Relaxed point defects in Ba3SbBO3 (P63/mmc)

Each is one defect in a periodic cell, named by the atoms that it adds and removes. Nearby atoms may have rearranged, and its site needn't be the most stable one. Unless it was free, the lattice is the bulk crystal's, which may come from another functional.

One O vacancy (B6Ba18O17Sb6, charge +2), loosely relaxed in r2SCAN+rVV10:
47
Lattice="8.3567 4.8248 0 0 9.6495 0 0 0 14.5353" pbc="T T T"
Sb 0.005 0.041 0.039
Sb 2.755 4.828 0.04
Sb 5.608 9.654 0.042
Ba 0.006 6.549 1.389
Ba 5.507 6.411 1.459
Ba 2.845 11.248 1.477
O 1.236 2.776 3.643
O 5.627 4.562 3.633
Ba 2.958 4.877 3.632
O 1.566 7.272 3.631
O 3.989 7.346 3.634
O 7.081 7.435 3.636
B 8.332 7.604 3.645
B 2.762 8.006 3.632
O 2.728 9.403 3.631
Ba 5.411 9.675 3.63
O 6.797 12.087 3.631
O 4.372 12.151 3.633
B 5.596 12.815 3.632
Ba 8.349 14.258 3.636
Ba 5.509 6.406 5.808
Ba 2.843 11.245 5.79
Ba 0.008 6.55 5.869
Sb 0.003 0.043 7.221
Sb 2.755 4.826 7.23
Sb 5.609 9.651 7.226
Ba 0.004 3.232 8.872
Ba 5.561 3.238 8.882
Ba 2.801 8.066 8.882
Ba 0.002 0.022 10.899
B 2.786 1.626 10.9
O 1.582 2.319 10.901
O 3.992 2.321 10.9
Ba 2.773 4.843 10.901
O 5.566 5.058 10.9
B 5.57 6.45 10.9
O 4.364 7.147 10.899
O 6.773 7.144 10.901
O 1.204 7.155 10.9
Ba 5.589 9.666 10.901
O 2.789 9.884 10.899
O 8.355 9.892 10.9
B 8.356 11.283 10.9
O 7.15 11.978 10.899
Ba 0.004 3.234 12.93
Ba 5.559 3.236 12.917
Ba 2.805 8.064 12.917

One O vacancy (B6Ba18O17Sb6, charge +1, atomic moments summing to 0.4 μB), loosely relaxed in r2SCAN+rVV10:
47
Lattice="8.3567 4.8248 0 0 9.6495 0 0 0 14.5353" pbc="T T T"
Sb 0.007 0.039 0.005
Sb 2.761 4.824 0.014
Sb 5.599 9.651 0.002
Ba 5.549 6.424 1.533
Ba 2.806 11.249 1.536
Ba 8.35 11.321 1.491
O 1.225 2.616 3.634
O 5.589 4.582 3.633
Ba 2.861 4.833 3.643
O 1.563 7.308 3.633
O 3.983 7.329 3.634
O 7.135 7.386 3.633
B 8.344 7.92 3.636
B 2.771 8.013 3.634
O 2.764 9.407 3.634
Ba 0.003 9.595 3.627
Ba 5.497 9.65 3.629
O 4.381 12.145 3.633
O 6.8 12.138 3.634
B 5.589 12.837 3.633
Ba 5.544 6.419 5.733
Ba 2.808 11.261 5.729
Ba 0.003 6.493 5.775
Sb 2.763 4.824 7.237
Sb 0.003 0.034 7.266
Sb 5.601 9.648 7.258
Ba 0.003 3.224 8.864
Ba 5.557 3.227 8.865
Ba 2.799 8.057 8.866
Ba 0.003 0.01 10.896
B 2.784 1.616 10.901
O 1.579 2.31 10.9
O 3.989 2.312 10.9
Ba 2.772 4.831 10.902
O 5.565 5.047 10.902
B 5.568 6.438 10.901
O 1.202 7.141 10.901
O 4.363 7.134 10.9
O 6.772 7.133 10.9
Ba 5.582 9.655 10.909
O 2.786 9.874 10.901
O 8.353 9.879 10.901
B 8.354 11.27 10.9
O 7.148 11.965 10.899
Ba -0.001 3.229 12.938
Ba 5.556 3.218 12.937
Ba 2.807 8.059 12.936

One Sb vacancy (B6Ba18O18Sb5, charge +1), loosely relaxed in r2SCAN+rVV10:
47
Lattice="8.3567 4.8248 0 0 9.6495 0 0 0 14.5353" pbc="T T T"
Ba 0.008 6.396 1.589
Ba 5.554 6.441 1.586
Ba 2.819 11.272 1.592
O 1.218 2.511 3.595
B 0.011 3.203 3.6
O 0.006 4.595 3.608
O 5.586 4.609 3.596
Ba 2.795 4.821 3.649
O 1.584 7.342 3.598
O 3.993 7.345 3.599
O 7.157 7.34 3.596
B 2.788 8.041 3.596
O 2.791 9.432 3.597
Ba 5.579 9.643 3.65
O 4.382 12.167 3.612
O 6.789 12.168 3.597
B 5.585 12.868 3.597
Ba 0.004 9.649 3.688
Ba 0.005 6.417 5.689
Ba 5.562 6.436 5.684
Ba 2.797 11.261 5.69
Sb 2.789 4.825 7.26
Sb 0.003 9.647 7.265
Sb 5.574 9.647 7.261
Ba 0.004 3.222 8.834
Ba 2.797 8.033 8.834
Ba 5.565 12.856 8.833
Ba 0.001 0.005 10.833
B 2.782 1.606 10.916
O 1.572 2.293 10.927
O 3.985 2.306 10.912
Ba 2.787 4.82 10.872
O 0.007 5.045 10.914
O 5.57 5.041 10.923
B 5.576 6.433 10.926
O 1.196 7.133 10.928
O 4.365 7.121 10.921
O 6.784 7.125 10.924
Ba 5.571 9.648 10.873
O 2.767 9.863 10.929
B 8.348 11.261 10.915
O 7.152 11.969 10.927
Ba 0.001 3.249 12.929
Ba 2.812 8.026 12.936
Ba 5.54 12.846 12.931
Sb 2.787 4.815 14.528
Sb 5.577 9.656 14.527

One Ba vacancy (B6Ba17O18Sb6, charge -2), loosely relaxed in r2SCAN+rVV10:
47
Lattice="8.3567 4.8248 0 0 9.6495 0 0 0 14.5353" pbc="T T T"
Sb 2.824 4.842 0.005
Sb -0.001 9.6 0.007
Sb 5.534 9.667 0.01
Ba 2.775 1.609 1.568
Ba 5.58 6.437 1.569
Ba 8.354 11.244 1.566
O 1.208 2.517 3.609
O 4.364 2.527 3.621
B 0.006 3.211 3.604
O 0 4.599 3.606
O 5.586 4.603 3.621
Ba 2.825 4.844 3.636
O 1.599 7.327 3.621
O 3.994 7.343 3.621
O 7.158 7.347 3.606
B 2.792 8.044 3.624
O 2.777 9.436 3.62
Ba 0 9.605 3.636
Ba 5.527 9.667 3.636
O 6.777 12.158 3.621
B 5.576 12.861 3.624
Ba 2.68 1.664 5.746
Ba 0.002 6.314 5.744
Ba 5.672 6.488 5.742
Sb 2.876 4.873 7.174
Sb 5.482 9.697 7.172
Sb 8.356 14.366 7.174
Ba 2.785 8.036 8.806
Ba 5.572 12.864 8.804
Ba 0.001 0.216 10.682
Ba 2.594 4.708 10.685
Ba 5.765 9.528 10.686
O 5.491 5.002 10.84
O 4.292 7.079 10.844
O 1.199 7.207 10.839
O 2.856 9.82 10.84
O 4.056 11.906 10.838
O 7.149 12.035 10.844
B 5.484 6.382 10.987
B 2.868 11.201 10.987
B 8.352 11.355 10.988
O 1.699 2.237 11.263
O 0 5.175 11.261
O 6.656 7.058 11.263
Ba 2.787 8.036 12.853
Ba 5.572 12.861 12.856
Ba 8.355 8.036 13.019

One Ba vacancy (B6Ba17O18Sb6, charge -1, atomic moments summing to 0.4 μB), loosely relaxed in r2SCAN+rVV10:
47
Lattice="8.3567 4.8248 0 0 9.6495 0 0 0 14.5353" pbc="T T T"
Sb 2.823 4.842 0.004
Sb 0.002 9.601 0.009
Sb 5.52 9.674 0.012
Ba 0.002 6.418 1.538
Ba 5.582 6.433 1.548
Ba 2.78 1.607 1.556
O 1.219 2.516 3.637
B 0.01 3.207 3.61
O 0.011 4.598 3.598
O 5.58 4.597 3.619
Ba 2.818 4.833 3.587
O 1.598 7.331 3.618
O 4.003 7.348 3.63
O 7.158 7.341 3.601
B 2.796 8.04 3.634
O 2.797 9.431 3.648
Ba 0.004 9.621 3.585
Ba 5.549 9.654 3.572
O 4.371 12.167 3.642
O 6.78 12.15 3.621
B 5.58 12.856 3.626
Ba 2.704 1.651 5.719
Ba 0.014 6.357 5.674
Ba 5.653 6.434 5.682
Sb 2.857 4.881 7.163
Sb 5.521 9.674 7.172
Sb 8.356 14.372 7.167
Ba 5.567 3.23 8.848
Ba 2.778 8.031 8.855
Ba 0.003 0.226 10.725
Ba 2.584 4.702 10.728
Ba 5.751 9.545 10.749
O 5.486 5.003 10.837
O 4.289 7.088 10.844
O 1.191 7.213 10.836
O 2.848 9.822 10.839
O 4.054 11.911 10.832
O 7.143 12.035 10.84
B 5.476 6.383 10.999
B 2.865 11.206 10.991
B 8.346 11.356 10.994
O 1.696 2.235 11.271
O 6.645 7.064 11.278
O 8.344 10.005 11.28
Ba 5.566 3.221 12.86
Ba 2.773 8.034 12.866
Ba 0.003 3.212 13.021

One B vacancy (B5Ba18O18Sb6, charge -3), relaxed in r2SCAN+rVV10:
47
Lattice="8.3567 4.8248 0 0 9.6495 0 0 0 14.5353" pbc="T T T"
Ba 5.457 6.369 1.687
Ba 0.001 6.569 1.682
Ba 2.901 11.195 1.691
Ba 0 0.356 3.633
O 1.612 2.288 3.633
Ba 2.484 4.649 3.632
O 5.358 4.572 3.632
O 0.006 5.086 3.634
O 6.744 7.106 3.633
O 3.858 7.177 3.636
O 1.504 7.554 3.632
B 2.789 8.045 3.633
O 3.005 9.403 3.631
Ba 5.885 9.469 3.634
O 4.505 11.997 3.632
O 6.86 12.37 3.636
B 5.574 12.863 3.633
Ba 5.459 6.366 5.579
Ba 0.005 6.569 5.585
Ba 2.902 11.195 5.572
Sb 0.001 0.044 7.355
Sb 2.75 4.805 7.356
Sb 5.61 9.631 7.36
Ba 0.001 3.221 8.797
Ba 2.79 8.043 8.818
Ba 5.573 12.866 8.818
Ba 0 0.012 10.903
B 2.785 1.61 10.901
O 1.582 2.304 10.901
O 3.991 2.304 10.901
Ba 2.774 4.82 10.9
O 5.562 5.042 10.901
B 5.564 6.434 10.901
O 1.201 7.137 10.9
O 4.357 7.128 10.9
O 6.766 7.128 10.901
Ba 5.581 9.646 10.898
O 2.787 9.868 10.901
O 8.353 9.877 10.901
B 8.353 11.265 10.9
O 7.148 11.962 10.9
Ba 0.001 3.218 13.005
Ba 5.573 3.219 12.984
Ba 2.786 8.043 12.984
Sb 2.747 4.808 14.447
Sb 8.356 4.869 14.444
Sb 5.608 9.633 14.445

One B vacancy (B5Ba18O18Sb6, charge -2, atomic moments summing to 0.5 μB), relaxed in r2SCAN+rVV10:
47
Lattice="8.3567 4.8248 0 0 9.6495 0 0 0 14.5353" pbc="T T T"
Ba 5.437 6.367 1.691
Ba 2.914 11.186 1.694
Ba 8.349 11.405 1.697
Ba 0.007 0.351 3.63
O 1.614 2.288 3.622
B 5.572 3.221 3.633
Ba 2.485 4.649 3.631
O 5.354 4.578 3.632
O 0.001 5.09 3.643
O 6.73 7.106 3.64
O 3.855 7.176 3.637
O 1.502 7.555 3.633
B 2.787 8.044 3.633
O 3.006 9.401 3.63
Ba 5.865 9.485 3.64
O 4.505 12.003 3.63
O 6.858 12.379 3.638
Ba 5.438 6.364 5.579
Ba 2.914 11.185 5.563
Ba 8.352 11.407 5.572
Sb 0.004 0.047 7.342
Sb 2.748 4.801 7.339
Sb 5.613 9.627 7.353
Ba 2.805 8.048 8.832
Ba 8.355 8.043 8.818
Ba 5.572 12.854 8.832
B 2.785 1.61 10.9
O 1.582 2.305 10.9
O 3.991 2.305 10.899
Ba 2.78 4.825 10.902
Ba 8.355 4.833 10.904
O 0.002 5.049 10.902
O 5.564 5.041 10.9
B 0 6.437 10.9
B 5.568 6.432 10.9
O 1.204 7.136 10.899
O 4.361 7.127 10.899
O 6.771 7.126 10.901
Ba 5.584 9.644 10.899
O 2.787 9.868 10.899
O 7.152 11.959 10.899
Ba 0.004 3.213 12.989
Ba 2.799 8.048 12.968
Ba 5.57 12.859 12.968
Sb 2.748 4.809 14.459
Sb 8.355 4.869 14.455
Sb 5.615 9.627 14.454

One interstitial O atom (B6Ba18O19Sb6, charge -2), relaxed in r2SCAN+rVV10:
49
Lattice="8.3567 4.8248 0 0 9.6495 0 0 0 14.5353" pbc="T T T"
O 5.572 12.848 1.08
Ba 5.556 5.851 1.486
Ba 3.269 11.529 1.49
Ba 7.842 11.526 1.466
Ba 2.663 4.878 3.542
Ba 5.566 9.505 3.532
Ba 0.108 9.699 3.535
O 7.168 7.294 3.641
B 2.784 8.027 3.644
B 8.352 8.026 3.644
O 2.825 9.419 3.64
O 1.222 2.542 3.661
O 3.968 7.295 3.651
O 1.559 7.367 3.664
O 8.311 9.417 3.653
O 5.57 4.589 3.817
O 4.37 12.157 3.82
O 6.771 12.159 3.813
B 5.569 12.851 3.778
Ba 5.562 6.396 5.666
Ba 2.798 11.253 5.667
Ba 8.328 11.252 5.67
Sb 2.778 4.804 7.279
Sb 5.563 9.633 7.272
Sb 8.346 14.454 7.27
Ba 2.782 8.023 8.835
Ba 8.352 8.027 8.834
Ba 5.563 12.848 8.903
O 1.571 2.291 10.838
O 1.198 7.112 10.835
O 4.356 7.115 10.839
O 6.764 7.117 10.836
O 2.775 9.853 10.836
O 8.35 9.851 10.837
Ba 2.786 4.805 10.948
O 5.562 5.034 10.909
B 5.561 6.423 10.862
Ba 5.564 9.641 10.939
B 2.773 11.243 10.863
B 8.353 11.24 10.857
O 3.976 11.937 10.912
O 7.15 11.936 10.899
Ba 8.347 14.459 10.945
Ba 2.773 8.021 12.965
Ba 8.347 8.025 12.966
Ba 5.579 12.847 13.12
Sb 5.561 9.324 14.449
Sb 0.267 9.801 14.437
Sb 2.514 4.965 14.477

One interstitial O atom (B6Ba18O19Sb6, charge -1, atomic moments summing to 0.4 μB), relaxed in r2SCAN+rVV10:
49
Lattice="8.3567 4.8248 0 0 9.6495 0 0 0 14.5353" pbc="T T T"
O 6.743 13.534 0.972
Ba 5.591 6.174 1.543
Ba 8.157 11.396 1.542
Ba 2.816 11.265 1.557
Ba 8.278 14.418 3.482
O 1.156 2.479 3.607
Ba 2.693 4.814 3.584
O 1.515 7.315 3.611
O 3.927 7.291 3.647
O 7.106 7.281 3.613
B 2.73 7.997 3.619
B 8.304 7.993 3.619
O 2.736 9.389 3.608
O 8.29 9.383 3.644
Ba 5.525 9.558 3.588
O 4.301 12.117 3.634
B 5.504 12.812 3.72
O 5.49 4.549 3.779
O 6.699 12.108 3.773
Ba 5.525 6.386 5.69
Ba 2.733 11.217 5.653
Ba 8.299 11.228 5.687
Sb 8.321 14.443 7.244
Sb 2.753 4.783 7.271
Sb 5.529 9.626 7.27
Ba 2.775 8.003 8.84
Ba 8.329 8.03 8.84
Ba 5.549 12.841 8.891
O 1.567 2.29 10.858
Ba 2.79 4.784 10.941
O 5.563 5.027 10.937
B 5.56 6.417 10.902
O 1.194 7.112 10.882
O 4.353 7.109 10.882
O 6.761 7.117 10.885
Ba 5.547 9.657 10.938
O 2.772 9.85 10.855
O 8.341 9.855 10.882
B 2.773 11.242 10.879
B 8.345 11.246 10.902
O 3.975 11.936 10.908
O 7.142 11.943 10.941
Ba 8.356 14.463 10.873
Ba 2.794 8.009 12.946
Ba 8.338 8.042 12.949
Ba 5.664 12.899 13.162
Sb 0.163 9.734 14.434
Sb 2.683 4.845 14.52
Sb 5.546 9.524 14.521

One interstitial Sb atom (B6Ba18O18Sb7, charge +1), loosely relaxed in r2SCAN+rVV10:
49
Lattice="8.3567 4.8248 0 0 9.6495 0 0 0 14.5353" pbc="T T T"
Sb 2.654 5.066 0.017
Sb 2.224 7.74 1.12
Ba 2.823 11.244 1.648
Ba 5.6 6.502 1.703
Ba 7.84 10.984 1.706
O 1.199 2.507 3.636
O 4.322 2.545 3.644
O 5.548 4.622 3.647
B 5.526 3.236 3.694
Ba 2.704 4.915 3.711
O 7.148 7.312 3.676
B 8.348 8.01 3.697
Ba 0.031 9.544 3.728
O 4.025 7.374 3.773
O 8.327 9.403 3.761
O 2.822 9.467 3.795
O 6.722 12.173 3.772
Ba 5.514 9.637 3.857
B 2.836 8.082 3.996
O 1.709 7.429 4.416
Ba 2.73 1.66 5.751
Ba 5.571 6.379 5.758
Ba 8.299 11.232 5.894
Sb 2.786 4.778 7.295
Sb 8.298 4.871 7.289
Sb 5.521 9.633 7.269
Ba 2.768 8.045 8.649
Ba -0.001 3.222 8.804
Ba 5.562 3.235 8.798
O 2.791 9.935 10.65
O 1.207 7.148 10.743
O 4.413 7.13 10.656
Ba 0.014 0.008 10.781
B 2.789 1.664 10.797
Ba 2.788 4.863 10.782
B 5.606 6.438 10.799
B 0.008 6.455 10.829
Ba 5.614 9.684 10.755
O 1.584 2.35 10.882
O 3.991 2.356 10.878
O 0.011 5.063 10.868
O 5.597 5.05 10.878
O 6.807 7.135 10.879
O 7.16 11.978 10.864
Ba 2.926 8.144 12.561
Ba 8.345 8.056 12.875
Ba 5.572 12.853 12.855
Sb 5.548 9.649 14.327
Sb 0.09 9.449 14.514

One interstitial Sb atom (B6Ba18O18Sb7, charge +3), relaxed in r2SCAN+rVV10:
49
Lattice="8.3567 4.8248 0 0 9.6495 0 0 0 14.5353" pbc="T T T"
Sb 2.461 5.091 0.019
Sb 0.009 9.324 -0.001
Ba 2.783 1.68 1.74
Ba 5.565 6.495 1.737
Ba 0.005 6.496 2.236
O 1.212 2.558 3.647
O 4.017 7.417 3.645
O 7.159 7.377 3.64
O 2.817 9.507 3.641
O 4.347 2.594 3.657
O 5.553 4.683 3.656
B 0.005 3.241 3.757
B 5.544 3.296 3.763
B 2.822 8.121 3.754
Ba 0.002 0.067 3.86
Ba 2.795 4.884 3.859
Ba 5.566 9.708 3.864
O 0.002 4.61 3.966
O 1.635 7.438 3.959
O 6.731 12.26 3.959
Ba 2.79 1.662 5.784
Ba 5.574 6.507 5.782
Ba 8.353 11.326 6.009
Sb 0.004 0.096 7.279
Sb 2.811 4.88 7.277
Sb 5.543 9.701 7.27
Ba 5.546 3.293 8.728
Ba 2.812 8.136 8.742
Ba 8.348 8.071 8.742
Ba 2.714 4.932 10.708
O 1.192 7.193 10.653
Ba 0.001 9.641 10.72
Ba 5.624 9.743 10.711
O 8.343 9.923 10.691
B 8.342 11.32 10.673
O 7.131 12.018 10.706
B 2.775 1.668 10.837
O 1.567 2.353 10.847
O 3.97 2.375 10.821
O 5.551 5.115 10.817
B 5.564 6.503 10.837
O 4.366 7.206 10.867
O 6.773 7.184 10.862
O 2.789 9.93 10.879
Ba 5.353 3.412 12.744
Ba 0.012 3.039 12.803
Ba 3.019 8.231 12.842
Sb 0.004 6.515 13.492
Sb 5.923 9.92 14.514

One interstitial Sb atom (B6Ba18O18Sb7, charge -1), loosely relaxed in r2SCAN+rVV10:
49
Lattice="8.3567 4.8248 0 0 9.6495 0 0 0 14.5353" pbc="T T T"
Sb 2.85 4.939 0.006
Sb 7.683 13.272 0.003
Ba 5.749 6.331 1.495
Ba 3.277 11.464 1.747
Ba 0.057 5.882 1.754
Ba 0.183 9.537 3.321
O 4.123 7.266 3.63
B 2.915 7.962 3.645
O 1.359 2.446 3.731
O 5.734 4.531 3.684
O 7.293 7.243 3.681
O 1.713 7.262 3.672
O 2.922 9.355 3.651
O 6.912 12.064 3.729
B 0.14 3.097 3.798
Ba 2.934 4.805 3.758
Ba 5.654 9.526 3.767
B 5.74 12.799 3.793
O 0.119 4.48 3.966
O 4.529 12.128 3.952
Ba 5.703 6.354 5.676
Ba 0.059 6.467 5.762
Ba 2.783 11.183 5.757
Sb 8.355 4.824 7.266
Sb 2.812 4.867 7.266
Sb 5.542 9.604 7.264
Ba 5.575 3.287 8.774
Ba 8.294 8.006 8.767
Ba 2.652 8.12 8.856
O 3.828 2.343 10.58
O 8.237 9.993 10.561
B 2.615 1.674 10.737
B 8.216 11.374 10.734
O 1.444 2.409 10.8
Ba 2.702 4.946 10.767
Ba 5.422 9.667 10.769
O 2.622 9.941 10.846
O 6.997 12.026 10.802
O 5.435 5.118 10.876
B 5.441 6.511 10.884
O 1.063 7.229 10.854
O 4.233 7.207 10.901
O 6.643 7.212 10.861
Ba 8.173 4.934 11.212
Ba 5.079 3.009 12.785
Ba 8.301 8.591 12.774
Ba 2.604 8.14 13.036
Sb 0.674 1.205 14.523
Sb 5.507 9.535 14.524

One interstitial Sb atom (B6Ba18O18Sb7, charge -3), loosely relaxed in r2SCAN+rVV10:
49
Lattice="8.3567 4.8248 0 0 9.6495 0 0 0 14.5353" pbc="T T T"
Ba 0.061 6.362 1.439
Ba 5.55 6.436 1.547
Ba 2.717 11.208 1.527
Sb 5.606 12.782 1.451
Ba 2.915 4.721 3.548
Ba 8.206 14.359 3.547
O 1.187 2.492 3.629
O 0.014 4.597 3.607
O 1.579 7.309 3.598
O 3.987 7.346 3.637
O 7.136 7.351 3.631
B 2.774 8.023 3.617
B 8.348 8.029 3.617
O 2.754 9.414 3.632
Ba 5.572 9.812 3.566
B 5.546 3.229 4.336
O 5.547 4.62 4.304
O 4.348 2.54 4.383
O 6.739 12.195 4.46
Ba 0.157 6.32 5.753
Ba 5.561 6.6 5.759
Ba 2.614 11.147 5.76
Sb 2.811 4.784 7.31
Sb 5.572 9.652 7.315
Sb 8.331 14.435 7.311
Ba 0.003 3.184 8.794
Ba 2.796 8.011 8.796
Ba 5.575 12.835 8.752
O 1.582 2.268 10.768
O 0.012 5.002 10.775
O 5.572 5.02 10.772
B 0.016 6.391 10.77
B 5.573 6.406 10.771
O 1.216 7.09 10.768
O 4.368 7.097 10.769
O 6.779 7.096 10.763
O 2.788 9.831 10.771
B 2.783 11.22 10.775
O 3.984 11.914 10.777
O 7.172 11.909 10.762
Ba 2.79 4.79 10.88
Ba 0.013 9.619 10.877
Ba 5.579 9.601 10.888
Ba 5.601 12.814 12.826
Ba 2.799 8.01 12.893
Ba 8.35 7.991 12.893
Sb 0.206 9.719 14.335
Sb 2.633 4.875 14.352
Sb 5.579 9.369 14.358

One interstitial Sb atom (B6Ba18O18Sb7, charge +2, atomic moments summing to 0.4 μB), loosely relaxed in r2SCAN+rVV10:
49
Lattice="8.3567 4.8248 0 0 9.6495 0 0 0 14.5353" pbc="T T T"
Sb 2.664 5.115 0.02
Sb 2.391 7.822 1.095
Ba 7.906 11.024 1.648
Ba 2.795 1.699 1.715
Ba 5.666 6.43 1.764
O 1.209 2.532 3.666
O 4.344 2.549 3.67
B 0 3.213 3.695
B 5.552 3.232 3.692
O 5.572 4.62 3.68
O 7.161 7.333 3.702
O 8.337 9.431 3.694
O 6.752 12.17 3.703
Ba 2.728 4.921 3.767
O 4.035 7.378 3.78
O 2.828 9.473 3.796
Ba 0.05 9.566 3.782
Ba 5.526 9.645 3.844
B 2.838 8.083 3.959
O 1.683 7.414 4.285
Ba 2.746 1.661 5.778
Ba 5.582 6.396 5.786
Ba 8.308 11.241 5.859
Sb 2.773 4.784 7.291
Sb 8.299 4.858 7.284
Sb 5.542 9.649 7.296
Ba 2.764 8.044 8.61
Ba 5.553 3.224 8.791
Ba 8.345 8.043 8.796
O 4.4 7.116 10.636
O 2.777 9.93 10.633
Ba 2.772 4.844 10.748
Ba 8.35 4.826 10.746
O 1.174 7.126 10.707
Ba 5.587 9.67 10.731
B 2.773 1.655 10.808
B 5.591 6.426 10.806
B 8.335 11.261 10.84
O 1.567 2.339 10.909
O 3.977 2.345 10.901
O 5.581 5.039 10.901
O 6.789 7.126 10.898
O 8.336 9.87 10.909
O 7.132 11.959 10.903
Ba 2.866 8.104 12.461
Ba 5.553 3.211 12.842
Ba 8.336 8.037 12.853
Sb 0.153 9.429 14.524
Sb 5.389 9.567 14.477

One interstitial Sb atom (B6Ba18O18Sb7, charge -2, atomic moments summing to 0.4 μB), loosely relaxed in r2SCAN+rVV10:
49
Lattice="8.3567 4.8248 0 0 9.6495 0 0 0 14.5353" pbc="T T T"
Sb 5.573 12.38 1.334
Ba 0.206 6.358 1.515
Ba 2.584 1.517 1.582
Ba 5.562 6.276 1.552
Ba 2.843 4.715 3.593
O 3.991 7.316 3.622
O 7.129 7.322 3.621
B 2.786 8.002 3.649
Ba 5.572 9.74 3.621
Ba 8.262 14.358 3.59
O 1.174 2.471 3.688
O 0.006 4.574 3.65
O 1.586 7.293 3.657
B 8.335 8.007 3.651
O 2.762 9.392 3.671
O 5.549 4.641 3.964
B 5.546 3.259 4.205
O 4.342 2.593 4.327
O 6.74 12.252 4.401
Ba 5.56 6.525 5.711
Ba 0.098 6.334 5.788
Ba 2.674 11.156 5.792
Sb 2.811 4.8 7.292
Sb 5.572 9.614 7.312
Sb 8.324 14.446 7.29
Ba 5.576 12.84 8.735
Ba 0.007 3.201 8.802
Ba 2.79 8.029 8.802
O 5.575 5.061 10.736
O 1.586 2.298 10.798
O 0.009 5.031 10.799
B 0.015 6.42 10.785
B 5.576 6.446 10.777
O 1.215 7.119 10.795
O 4.371 7.138 10.798
O 6.782 7.137 10.798
O 2.793 9.861 10.794
B 2.787 11.251 10.791
O 3.99 11.944 10.773
O 7.169 11.936 10.756
Ba 2.783 4.823 10.873
Ba 0.024 9.649 10.852
Ba 5.582 9.637 10.875
Ba 5.603 3.244 12.76
Ba 0.004 3.201 12.904
Ba 2.804 8.039 12.902
Sb 0.145 9.701 14.338
Sb 2.681 4.875 14.365
Sb 5.586 9.483 14.478

One interstitial Ba atom (B6Ba19O18Sb6, charge +2), relaxed in r2SCAN+rVV10:
49
Lattice="8.3567 4.8248 0 0 9.6495 0 0 0 14.5353" pbc="T T T"
Sb 2.905 4.735 -0.001
Ba 5.595 12.842 1.252
Ba 0.282 6.244 1.581
Ba 5.56 6.733 1.631
Ba 2.494 11.076 1.641
O 1.572 7.321 3.648
O 8.353 9.417 3.647
O 1.183 2.496 3.676
O 3.981 7.34 3.671
O 7.133 7.342 3.675
B 2.771 8.023 3.672
B 8.343 8.027 3.672
O 2.76 9.414 3.68
O 4.356 2.514 3.752
O 5.554 4.586 3.759
Ba 2.779 4.805 3.787
Ba 5.558 9.653 3.809
O 6.746 12.165 3.796
Ba 8.33 14.45 3.806
B 5.55 3.206 3.918
Ba 0.025 6.388 5.765
Ba 5.553 6.46 5.774
Ba 2.74 11.222 5.774
Sb 2.763 4.813 7.255
Sb 5.564 9.62 7.255
Sb 8.347 14.458 7.262
Ba 5.565 12.845 8.658
Ba 2.778 8.025 8.794
Ba 8.345 8.023 8.794
O 5.559 5.044 10.702
O 3.964 11.927 10.7
O 7.157 11.927 10.707
Ba 2.759 4.814 10.787
B 0.002 6.409 10.812
B 5.56 6.43 10.808
Ba 0.01 9.641 10.789
Ba 5.566 9.61 10.79
B 2.764 11.233 10.806
O 1.564 2.283 10.861
O 1.202 7.109 10.868
O 4.354 7.119 10.863
O 6.767 7.118 10.865
O 2.772 9.844 10.864
O 8.352 9.845 10.867
Ba 5.557 12.852 12.509
Ba 0 3.199 12.858
Ba 2.79 8.026 12.861
Sb 5.57 9.748 14.501
Sb 8.252 14.395 14.502

One interstitial Ba atom (B6Ba19O18Sb6, charge +1, atomic moments summing to 0.3 μB), relaxed in r2SCAN+rVV10:
49
Lattice="8.3567 4.8248 0 0 9.6495 0 0 0 14.5353" pbc="T T T"
Sb 2.909 4.742 0.024
Ba 5.639 12.806 1.248
Ba 2.522 1.477 1.595
Ba 0.25 6.255 1.557
Ba 5.524 6.701 1.594
O 1.177 2.496 3.681
Ba 2.765 4.815 3.729
O 1.565 7.33 3.676
O 3.976 7.346 3.678
O 7.128 7.336 3.674
B 2.766 8.032 3.675
B 8.336 8.026 3.676
O 2.76 9.422 3.674
O 8.344 9.417 3.675
Ba 5.566 9.651 3.734
Ba 8.33 14.442 3.749
O 4.338 2.521 3.763
O 5.536 4.591 3.777
B 5.53 3.212 3.937
O 6.728 12.17 3.855
Ba 5.554 6.461 5.748
Ba 2.729 11.219 5.746
Ba 0.02 6.394 5.76
Sb 2.773 4.805 7.266
Sb 5.561 9.631 7.255
Sb 8.343 14.457 7.255
Ba 5.562 12.845 8.684
Ba 2.776 8.026 8.811
Ba 8.346 8.02 8.812
O 5.559 5.042 10.703
O 3.967 11.929 10.704
O 7.158 11.927 10.713
O 1.567 2.284 10.848
Ba 2.761 4.815 10.816
B 0.002 6.409 10.817
B 5.562 6.429 10.804
Ba 0.012 9.637 10.806
Ba 5.571 9.612 10.805
B 2.767 11.234 10.802
O -0.001 5.02 10.869
O 1.204 7.107 10.871
O 4.356 7.118 10.85
O 6.768 7.116 10.86
O 2.775 9.846 10.856
Ba 5.539 3.208 12.556
Ba 0.016 3.189 12.895
Ba 2.8 8.021 12.894
Sb 5.616 9.719 14.48
Sb 8.3 14.382 14.461
